Relaxed structures from a DFT study of CCHCHCC adsorbed on Ir(211)

They can include metastable forms and reference structures, such as a clean host or a free molecule. Learned potentials proposed many of the starting structures, and made any amorphous part.

A slab (C5H2Ir72), relaxed in rev-vdW-DF2 with the first 36 atoms held:
79
Lattice="10.5678 0 0 -2.1136 10.3543 0 0 0 25" pbc="T T F"
Ir 9.511 0.863 6
Ir 7.397 2.589 6
Ir 5.284 4.314 6
Ir 3.17 6.04 6
Ir 1.057 7.766 6
Ir -1.057 9.492 6
Ir 3.523 0 6.788
Ir 1.409 1.726 6.788
Ir -0.705 3.451 6.788
Ir 7.75 5.177 6.788
Ir 5.636 6.903 6.788
Ir 3.523 8.629 6.788
Ir 5.988 0.863 7.575
Ir 3.875 2.589 7.575
Ir 1.761 4.314 7.575
Ir -0.352 6.04 7.575
Ir 8.102 7.766 7.575
Ir 5.988 9.492 7.575
Ir 0 0 8.363
Ir 8.454 1.726 8.363
Ir 6.341 3.451 8.363
Ir 4.227 5.177 8.363
Ir 2.114 6.903 8.363
Ir 0 8.629 8.363
Ir 2.466 0.863 9.151
Ir 0.352 2.589 9.151
Ir 8.806 4.314 9.151
Ir 6.693 6.04 9.151
Ir 4.579 7.766 9.151
Ir 2.466 9.492 9.151
Ir 7.045 0 9.938
Ir 4.932 1.726 9.938
Ir 2.818 3.451 9.938
Ir 0.705 5.177 9.938
Ir -1.409 6.903 9.938
Ir 7.045 8.629 9.938
Ir 9.489 0.85 10.708
Ir 7.376 2.574 10.718
Ir 5.279 4.308 10.712
Ir 3.16 6.016 10.718
Ir 1.048 7.741 10.708
Ir -1.068 9.478 10.698
Ir 1.394 1.697 11.477
Ir 9.842 3.433 11.451
Ir 7.731 5.151 11.466
Ir 5.614 6.879 11.466
Ir 3.509 8.604 11.451
Ir 1.384 10.334 11.477
Ir 8.09 7.751 12.217
Ir 5.976 0.874 12.257
Ir 3.882 2.597 12.255
Ir 1.775 4.304 12.258
Ir -0.35 6.043 12.263
Ir 5.991 9.494 12.263
Ir 10.558 0.012 13.12
Ir 8.452 1.726 13.129
Ir 2.115 6.9 13.129
Ir 0.014 8.621 13.12
Ir 6.337 3.454 13.156
Ir 4.231 5.174 13.156
Ir 0.285 2.622 13.775
Ir 8.796 4.312 13.786
Ir 6.691 6.037 13.798
Ir 4.58 7.755 13.786
Ir 2.513 9.432 13.774
Ir 2.42 0.807 13.914
Ir 0.653 5.114 14.503
Ir 9.134 6.893 14.528
Ir 7.041 8.601 14.528
Ir 4.881 10.291 14.503
Ir 4.932 1.635 14.577
Ir 2.729 3.433 14.578
C -1.411 9.056 14.776
C -0.592 10.055 15.389
C 3.191 1.748 15.605
C 1.846 0.09 16.706
C 2.723 1.164 16.823
H -0.685 9.926 17.573
H 3.049 1.555 17.79

A slab (C5H2Ir72), relaxed in rev-vdW-DF2 with the first 36 atoms held:
79
Lattice="10.5678 0 0 -2.1136 10.3543 0 0 0 25" pbc="T T F"
Ir 9.511 0.863 6
Ir 7.397 2.589 6
Ir 5.284 4.314 6
Ir 3.17 6.04 6
Ir 1.057 7.766 6
Ir -1.057 9.492 6
Ir 3.523 0 6.788
Ir 1.409 1.726 6.788
Ir -0.705 3.451 6.788
Ir 7.75 5.177 6.788
Ir 5.636 6.903 6.788
Ir 3.523 8.629 6.788
Ir 5.988 0.863 7.575
Ir 3.875 2.589 7.575
Ir 1.761 4.314 7.575
Ir -0.352 6.04 7.575
Ir 8.102 7.766 7.575
Ir 5.988 9.492 7.575
Ir 0 0 8.363
Ir 8.454 1.726 8.363
Ir 6.341 3.451 8.363
Ir 4.227 5.177 8.363
Ir 2.114 6.903 8.363
Ir 0 8.629 8.363
Ir 2.466 0.863 9.151
Ir 0.352 2.589 9.151
Ir 8.806 4.314 9.151
Ir 6.693 6.04 9.151
Ir 4.579 7.766 9.151
Ir 2.466 9.492 9.151
Ir 7.045 0 9.938
Ir 4.932 1.726 9.938
Ir 2.818 3.451 9.938
Ir 0.705 5.177 9.938
Ir -1.409 6.903 9.938
Ir 7.045 8.629 9.938
Ir 9.508 0.837 10.682
Ir 7.393 2.581 10.705
Ir 5.26 4.299 10.698
Ir 3.148 6.026 10.717
Ir 1.053 7.759 10.704
Ir -1.063 9.467 10.718
Ir 1.397 1.696 11.455
Ir 9.841 3.439 11.463
Ir 7.734 5.148 11.477
Ir 5.607 6.884 11.46
Ir 3.504 8.619 11.479
Ir 1.407 10.327 11.486
Ir 5.986 0.857 12.233
Ir 3.901 2.584 12.289
Ir 1.766 4.329 12.259
Ir -0.356 6.047 12.253
Ir 8.115 7.778 12.265
Ir 5.98 9.512 12.252
Ir 10.556 0.006 13.109
Ir 8.492 1.707 13.125
Ir 4.232 5.167 13.112
Ir 6.317 3.48 13.168
Ir 2.113 6.901 13.161
Ir -0.001 8.634 13.16
Ir 2.42 0.871 13.769
Ir 0.374 2.582 13.783
Ir 6.677 6.083 13.796
Ir 4.58 7.719 13.762
Ir 2.399 9.403 13.904
Ir 8.789 4.294 13.957
Ir 2.72 3.424 14.509
Ir 0.651 5.109 14.503
Ir 9.092 6.84 14.506
Ir 6.98 8.582 14.505
Ir 4.8 1.796 14.611
C 7.611 2.786 14.637
Ir 5.005 10.305 14.601
C 6.929 1.827 15.476
C 3.223 10.23 15.536
C 5.911 1.985 16.491
C 5.021 0.848 16.56
H 5.792 2.88 17.105
H 4.179 0.777 17.249

A slab (C5H2Ir72), relaxed in rev-vdW-DF2 with the first 36 atoms held:
79
Lattice="10.5678 0 0 -2.1136 10.3543 0 0 0 25" pbc="T T F"
Ir 9.511 0.863 6
Ir 7.397 2.589 6
Ir 5.284 4.314 6
Ir 3.17 6.04 6
Ir 1.057 7.766 6
Ir -1.057 9.492 6
Ir 3.523 0 6.788
Ir 1.409 1.726 6.788
Ir -0.705 3.451 6.788
Ir 7.75 5.177 6.788
Ir 5.636 6.903 6.788
Ir 3.523 8.629 6.788
Ir 5.988 0.863 7.575
Ir 3.875 2.589 7.575
Ir 1.761 4.314 7.575
Ir -0.352 6.04 7.575
Ir 8.102 7.766 7.575
Ir 5.988 9.492 7.575
Ir 0 0 8.363
Ir 8.454 1.726 8.363
Ir 6.341 3.451 8.363
Ir 4.227 5.177 8.363
Ir 2.114 6.903 8.363
Ir 0 8.629 8.363
Ir 2.466 0.863 9.151
Ir 0.352 2.589 9.151
Ir 8.806 4.314 9.151
Ir 6.693 6.04 9.151
Ir 4.579 7.766 9.151
Ir 2.466 9.492 9.151
Ir 7.045 0 9.938
Ir 4.932 1.726 9.938
Ir 2.818 3.451 9.938
Ir 0.705 5.177 9.938
Ir -1.409 6.903 9.938
Ir 7.045 8.629 9.938
Ir 9.493 0.845 10.719
Ir 7.384 2.568 10.708
Ir 5.268 4.3 10.718
Ir 3.152 6.023 10.715
Ir 1.048 7.756 10.709
Ir -1.072 9.478 10.717
Ir 1.388 1.71 11.449
Ir 5.621 6.887 11.441
Ir 9.818 3.41 11.491
Ir 7.734 5.144 11.465
Ir 3.503 8.6 11.466
Ir 1.387 10.332 11.465
Ir 5.986 0.857 12.223
Ir -0.337 6.061 12.245
Ir 3.89 2.591 12.266
Ir 1.746 4.325 12.268
Ir 8.118 7.764 12.259
Ir 5.994 9.498 12.258
Ir 10.554 0.016 13.136
Ir 6.336 3.479 13.093
Ir 4.215 5.164 13.135
Ir 2.104 6.915 13.143
Ir -0.002 8.642 13.146
Ir 8.413 1.766 13.367
Ir 2.464 0.851 13.781
Ir 0.382 2.535 13.781
Ir 8.793 4.334 13.806
Ir 6.636 6.057 13.76
Ir 4.56 7.702 13.775
Ir 2.455 9.483 13.777
Ir 4.955 1.703 14.533
Ir 2.776 3.375 14.501
Ir 6.973 8.556 14.497
Ir 4.871 10.225 14.524
Ir 0.757 5.127 14.587
Ir 9.093 6.962 14.582
C 7.099 1.839 15.016
C -0.952 5.333 15.635
C 8.751 4.276 15.839
C 7.273 2.393 16.319
C 8.058 3.474 16.722
H 6.728 1.866 17.112
H 8.114 3.705 17.79

A slab (C5H2Ir72), relaxed in rev-vdW-DF2 with the first 36 atoms held:
79
Lattice="10.5678 0 0 -2.1136 10.3543 0 0 0 25" pbc="T T F"
Ir 9.511 0.863 6
Ir 7.397 2.589 6
Ir 5.284 4.314 6
Ir 3.17 6.04 6
Ir 1.057 7.766 6
Ir -1.057 9.492 6
Ir 3.523 0 6.788
Ir 1.409 1.726 6.788
Ir -0.705 3.451 6.788
Ir 7.75 5.177 6.788
Ir 5.636 6.903 6.788
Ir 3.523 8.629 6.788
Ir 5.988 0.863 7.575
Ir 3.875 2.589 7.575
Ir 1.761 4.314 7.575
Ir -0.352 6.04 7.575
Ir 8.102 7.766 7.575
Ir 5.988 9.492 7.575
Ir 0 0 8.363
Ir 8.454 1.726 8.363
Ir 6.341 3.451 8.363
Ir 4.227 5.177 8.363
Ir 2.114 6.903 8.363
Ir 0 8.629 8.363
Ir 2.466 0.863 9.151
Ir 0.352 2.589 9.151
Ir 8.806 4.314 9.151
Ir 6.693 6.04 9.151
Ir 4.579 7.766 9.151
Ir 2.466 9.492 9.151
Ir 7.045 0 9.938
Ir 4.932 1.726 9.938
Ir 2.818 3.451 9.938
Ir 0.705 5.177 9.938
Ir -1.409 6.903 9.938
Ir 7.045 8.629 9.938
Ir 9.511 0.853 10.702
Ir 7.396 2.556 10.675
Ir 5.287 4.288 10.681
Ir 3.15 6.028 10.698
Ir 1.032 7.757 10.703
Ir -1.061 9.488 10.703
Ir 1.393 1.711 11.455
Ir 9.844 3.428 11.456
Ir 7.73 5.158 11.469
Ir 5.616 6.885 11.477
Ir 3.502 8.606 11.483
Ir 1.392 10.338 11.465
Ir 3.87 2.589 12.244
Ir 8.101 7.781 12.247
Ir 5.988 0.885 12.272
Ir 1.752 4.312 12.252
Ir -0.335 6.054 12.265
Ir 6.003 9.504 12.255
Ir 8.444 1.724 13.115
Ir 6.394 3.422 13.103
Ir 4.199 5.198 13.131
Ir 0.006 8.635 13.146
Ir -2.112 10.35 13.142
Ir 2.078 6.932 13.203
Ir 2.444 0.849 13.781
Ir 0.308 2.565 13.777
Ir 8.847 4.3 13.792
Ir 2.435 9.548 13.802
Ir 6.713 6.012 13.943
Ir 4.542 7.805 13.94
Ir 0.619 5.104 14.541
Ir 9.113 6.841 14.501
Ir 6.985 8.557 14.498
Ir 4.862 10.322 14.51
Ir 4.93 1.76 14.609
Ir 2.691 3.328 14.57
C 5.548 4.501 14.576
C 3.366 6.299 14.656
C 4.731 3.704 15.44
C 3.014 5.56 15.851
C 3.637 4.289 16.223
H 2.402 6.06 16.612
H 3.372 3.863 17.194

A slab (C5H2Ir72), relaxed in rev-vdW-DF2 with the first 36 atoms held:
79
Lattice="10.5678 0 0 -2.1136 10.3543 0 0 0 25" pbc="T T F"
Ir 9.511 0.863 6
Ir 7.397 2.589 6
Ir 5.284 4.314 6
Ir 3.17 6.04 6
Ir 1.057 7.766 6
Ir -1.057 9.492 6
Ir 3.523 0 6.788
Ir 1.409 1.726 6.788
Ir -0.705 3.451 6.788
Ir 7.75 5.177 6.788
Ir 5.636 6.903 6.788
Ir 3.523 8.629 6.788
Ir 5.988 0.863 7.575
Ir 3.875 2.589 7.575
Ir 1.761 4.314 7.575
Ir -0.352 6.04 7.575
Ir 8.102 7.766 7.575
Ir 5.988 9.492 7.575
Ir 0 0 8.363
Ir 8.454 1.726 8.363
Ir 6.341 3.451 8.363
Ir 4.227 5.177 8.363
Ir 2.114 6.903 8.363
Ir 0 8.629 8.363
Ir 2.466 0.863 9.151
Ir 0.352 2.589 9.151
Ir 8.806 4.314 9.151
Ir 6.693 6.04 9.151
Ir 4.579 7.766 9.151
Ir 2.466 9.492 9.151
Ir 7.045 0 9.938
Ir 4.932 1.726 9.938
Ir 2.818 3.451 9.938
Ir 0.705 5.177 9.938
Ir -1.409 6.903 9.938
Ir 7.045 8.629 9.938
Ir 9.501 0.839 10.716
Ir 7.392 2.564 10.691
Ir 5.271 4.308 10.696
Ir 3.143 6.029 10.687
Ir 1.034 7.75 10.717
Ir -1.067 9.481 10.707
Ir 1.393 1.703 11.462
Ir 9.848 3.42 11.469
Ir 7.726 5.159 11.481
Ir 5.616 6.879 11.475
Ir 3.504 8.607 11.459
Ir 1.392 10.338 11.459
Ir 3.869 2.597 12.229
Ir 5.999 0.868 12.25
Ir 1.784 4.318 12.273
Ir -0.348 6.047 12.263
Ir 8.098 7.779 12.26
Ir 5.988 9.506 12.284
Ir 10.561 0 13.14
Ir 8.467 1.725 13.108
Ir 6.38 3.43 13.111
Ir 4.186 5.205 13.14
Ir 2.118 6.896 13.131
Ir 0 8.634 13.157
Ir 2.437 0.841 13.78
Ir 0.366 2.583 13.795
Ir 8.855 4.304 13.8
Ir 4.556 7.809 13.793
Ir 2.44 9.438 13.755
Ir 6.666 6.011 13.951
Ir 4.864 1.669 14.529
Ir 0.674 5.113 14.513
Ir 9.099 6.829 14.5
Ir 6.968 8.566 14.515
Ir 2.832 3.39 14.582
C 5.425 4.526 14.595
Ir 4.889 10.351 14.633
C 4.865 3.543 15.515
C 6.288 1.298 15.865
C 5.551 3.358 16.806
C 6.31 2.221 16.958
H 5.574 4.17 17.54
H 6.949 2.064 17.832
